Relaxed structures: Nb3Br8

In a sheet of Nb3Br8, one Nb atom in 9 was replaced by Hf or W. All runs used one cell of 33 atoms, in which the atoms and the in-plane lattice relaxed.

A sheet of Nb3Br8, relaxed in HSE06:
33
Lattice="-10.6432 -6.1449 0 10.6432 -6.1449 0 0 0 16.7904" pbc="T T F"
Br 0 -8.193 6.535
Br -3.548 -2.048 6.535
Br 3.548 -2.048 6.535
Br -3.548 -8.169 7.091
Br 3.548 -8.169 7.091
Br -8.89 -5.133 7.091
Br -5.301 -5.133 7.091
Br -1.795 -5.133 7.091
Br 1.795 -5.133 7.091
Br 5.301 -5.133 7.091
Br 8.89 -5.133 7.091
Br 0 -2.024 7.091
Nb -1.424 -9.016 8.505
Nb 1.424 -9.016 8.505
Nb -7.096 -6.548 8.505
Nb 0 -6.549 8.505
Nb 7.096 -6.548 8.505
Nb -4.972 -2.871 8.505
Nb -2.123 -2.871 8.505
Nb 2.123 -2.871 8.505
Nb 4.972 -2.871 8.505
Br -7.096 -4.097 9.897
Br 0 -4.097 9.897
Br 7.096 -4.097 9.897
Br 0 -10.209 10.264
Br -5.349 -7.185 10.264
Br -1.746 -7.185 10.264
Br 1.746 -7.185 10.264
Br 5.349 -7.185 10.264
Br -3.548 -4.065 10.264
Br 3.548 -4.065 10.264
Br -1.802 -1.04 10.264
Br 1.802 -1.04 10.264

Hf substituting for Nb in a sheet of Nb3Br8, 1 in 9, relaxed in r2SCAN:
33
Lattice="-10.703 -6.2158 0 10.703 -6.2158 0 0 0 16.7904" pbc="T T F"
Br -7.154 -8.275 6.522
Br 0.019 -8.275 6.522
Br -3.568 -2.108 6.542
Br -1.743 -11.359 7.058
Br 1.751 -11.409 7.099
Br 3.574 -8.285 7.095
Br -3.568 -8.245 7.082
Br -5.343 -5.217 7.078
Br -1.793 -5.217 7.078
Br 1.817 -5.193 7.099
Br 5.31 -5.143 7.058
Br -0.006 -2.069 7.095
Nb -5.706 -9.093 8.504
Nb -1.43 -9.093 8.504
Nb 1.439 -9.121 8.515
Nb -7.154 -6.624 8.514
Nb 0.019 -6.624 8.514
Hf 7.135 -6.55 8.497
Nb -5.015 -2.984 8.519
Nb -2.12 -2.984 8.519
Nb 2.129 -2.905 8.515
Br -3.568 -10.303 9.923
Br -7.153 -4.167 9.933
Br 0.017 -4.167 9.933
Br 5.326 -7.253 10.218
Br -1.758 -1.037 10.218
Br -0.014 -10.328 10.266
Br 1.775 -7.277 10.28
Br -5.378 -7.247 10.27
Br -1.757 -7.247 10.27
Br -3.568 -4.15 10.258
Br 3.582 -4.112 10.266
Br 1.793 -1.061 10.28

Hf substituting for Nb in a sheet of Nb3Br8, 1 in 9, relaxed in PBEsol:
33
Lattice="-10.5515 -6.1327 0 10.5515 -6.1327 0 0 0 16.7904" pbc="T T F"
Br -7.054 -8.164 6.558
Br 0.02 -8.164 6.558
Br -3.517 -2.085 6.576
Br 1.717 -11.26 7.108
Br -1.706 -11.206 7.062
Br 3.526 -8.165 7.103
Br -3.517 -8.124 7.09
Br -5.258 -5.154 7.09
Br -1.777 -5.154 7.09
Br 1.8 -5.127 7.108
Br 5.223 -5.073 7.062
Br -0.009 -2.033 7.103
Nb -5.606 -8.98 8.504
Nb -1.428 -8.98 8.504
Nb 1.438 -9.009 8.514
Nb -7.055 -6.516 8.514
Nb 0.02 -6.516 8.514
Hf 7.034 -6.444 8.5
Nb -4.958 -2.952 8.519
Nb -2.076 -2.952 8.519
Nb 2.08 -2.877 8.514
Br -3.517 -10.154 9.904
Br -7.05 -4.112 9.907
Br 0.015 -4.112 9.907
Br 5.239 -7.157 10.208
Br -3.517 -4.109 10.24
Br -1.721 -1.025 10.208
Br -0.015 -10.195 10.251
Br 1.754 -7.179 10.27
Br -5.299 -7.146 10.258
Br -1.735 -7.146 10.258
Br 3.532 -4.062 10.251
Br 1.764 -1.046 10.27

Hf substituting for Nb in a sheet of Nb3Br8, 1 in 9, relaxed in HSE06:
33
Lattice="-10.6644 -6.1936 0 10.6644 -6.1936 0 0 0 16.7904" pbc="T T F"
Br -7.13 -8.244 6.54
Br 0.021 -8.244 6.54
Br -3.555 -2.118 6.558
Br 1.746 -11.365 7.109
Br -1.735 -11.308 7.056
Br 3.561 -8.256 7.107
Br -3.555 -8.212 7.091
Br -5.331 -5.197 7.082
Br -1.779 -5.197 7.082
Br 1.809 -5.172 7.109
Br 5.29 -5.114 7.056
Br -0.006 -2.062 7.107
Nb -5.688 -9.054 8.502
Nb -1.421 -9.054 8.502
Nb 1.426 -9.088 8.515
Nb -7.132 -6.605 8.513
Nb 0.022 -6.605 8.513
Hf 7.11 -6.536 8.491
Nb -5.002 -2.978 8.524
Nb -2.108 -2.978 8.524
Nb 2.129 -2.894 8.515
Br -3.555 -10.257 9.902
Br -7.132 -4.155 9.915
Br 0.023 -4.155 9.915
Br 5.31 -7.234 10.215
Br -3.555 -4.132 10.249
Br -1.756 -1.04 10.215
Br -0.02 -10.276 10.259
Br 1.758 -7.261 10.276
Br -5.372 -7.224 10.263
Br -1.737 -7.224 10.263
Br 3.575 -4.082 10.259
Br 1.797 -1.067 10.276

W substituting for Nb in a sheet of Nb3Br8, 1 in 9, relaxed in r2SCAN:
33
Lattice="-10.6688 -6.1329 0 10.6688 -6.1329 0 0 0 16.7904" pbc="T T F"
Br -0.016 -8.192 6.515
Br 7.113 -8.109 6.491
Br 3.572 -2.059 6.515
Br -3.556 -8.17 7.089
Br 3.552 -8.148 7.06
Br 5.34 -5.183 7.121
Br 8.885 -5.183 7.121
Br -8.909 -5.127 7.072
Br -5.298 -5.11 7.076
Br -1.815 -5.11 7.076
Br 1.796 -5.127 7.072
Br 0.004 -2.015 7.06
Nb -1.434 -9.022 8.514
Nb 1.433 -9.001 8.501
Nb 5.704 -8.948 8.494
W 7.113 -6.586 8.524
Nb -7.097 -6.527 8.499
Nb -0.015 -6.527 8.499
Nb 2.123 -2.868 8.501
Nb 4.99 -2.889 8.514
Nb -2.147 -2.815 8.494
Br 3.574 -10.203 9.906
Br 7.113 -4.16 9.907
Br -0.018 -4.07 9.906
Br 0.016 -10.208 10.278
Br -5.339 -7.172 10.268
Br -1.773 -7.172 10.268
Br -8.872 -7.149 10.257
Br 1.76 -7.149 10.257
Br 5.389 -7.14 10.311
Br 8.836 -7.14 10.311
Br 3.541 -4.075 10.278
Br -3.556 -4.03 10.284

W substituting for Nb in a sheet of Nb3Br8, 1 in 9, relaxed in PBEsol:
33
Lattice="-10.5186 -6.0473 0 10.5186 -6.0473 0 0 0 16.7904" pbc="T T F"
Br 7.012 -8.002 6.531
Br -0.015 -8.076 6.551
Br 3.521 -2.029 6.551
Br -3.506 -8.044 7.097
Br 3.503 -8.024 7.068
Br -8.792 -5.06 7.081
Br 1.779 -5.06 7.081
Br 5.258 -5.114 7.125
Br 8.767 -5.114 7.125
Br -5.215 -5.043 7.083
Br -1.798 -5.043 7.083
Br 0.003 -1.976 7.068
Nb -1.431 -8.907 8.512
Nb 1.431 -8.884 8.501
Nb 5.604 -8.837 8.497
W 7.012 -6.468 8.524
Nb -6.997 -6.415 8.499
Nb -0.016 -6.415 8.499
Nb 4.937 -2.86 8.512
Nb -2.098 -2.79 8.497
Nb 2.075 -2.837 8.501
Br 3.524 -10.061 9.883
Br 7.012 -4.102 9.881
Br -0.017 -4.013 9.883
Br -8.752 -7.046 10.245
Br 1.739 -7.046 10.245
Br 0.015 -10.072 10.264
Br -5.259 -7.07 10.255
Br -1.753 -7.07 10.255
Br 5.313 -7.041 10.302
Br 8.712 -7.041 10.302
Br -3.506 -3.974 10.278
Br 3.491 -4.025 10.264

W substituting for Nb in a sheet of Nb3Br8, 1 in 9, relaxed in HSE06:
33
Lattice="-10.6238 -6.1055 0 10.6238 -6.1055 0 0 0 16.7904" pbc="T T F"
Br -0.016 -8.155 6.532
Br 7.083 -8.074 6.511
Br 3.557 -2.05 6.532
Br -3.541 -8.133 7.101
Br 3.538 -8.114 7.066
Br 5.32 -5.156 7.124
Br 8.845 -5.156 7.124
Br -8.868 -5.104 7.081
Br -5.276 -5.085 7.082
Br -1.806 -5.085 7.082
Br 1.786 -5.104 7.081
Br 0.003 -2.008 7.066
Nb -1.424 -8.98 8.512
Nb 1.422 -8.959 8.5
Nb 5.683 -8.904 8.494
W 7.083 -6.558 8.525
Nb -7.068 -6.504 8.499
Nb -0.015 -6.504 8.499
Nb 2.119 -2.854 8.5
Nb 4.965 -2.874 8.512
Nb -2.142 -2.798 8.494
Br 3.557 -10.158 9.886
Br -0.016 -4.052 9.886
Br 7.083 -4.141 9.889
Br 0.014 -10.152 10.27
Br -8.824 -7.125 10.251
Br -5.329 -7.146 10.263
Br -1.754 -7.146 10.263
Br 1.741 -7.125 10.251
Br 5.376 -7.117 10.311
Br 8.789 -7.117 10.311
Br -3.541 -3.998 10.275
Br 3.527 -4.047 10.27
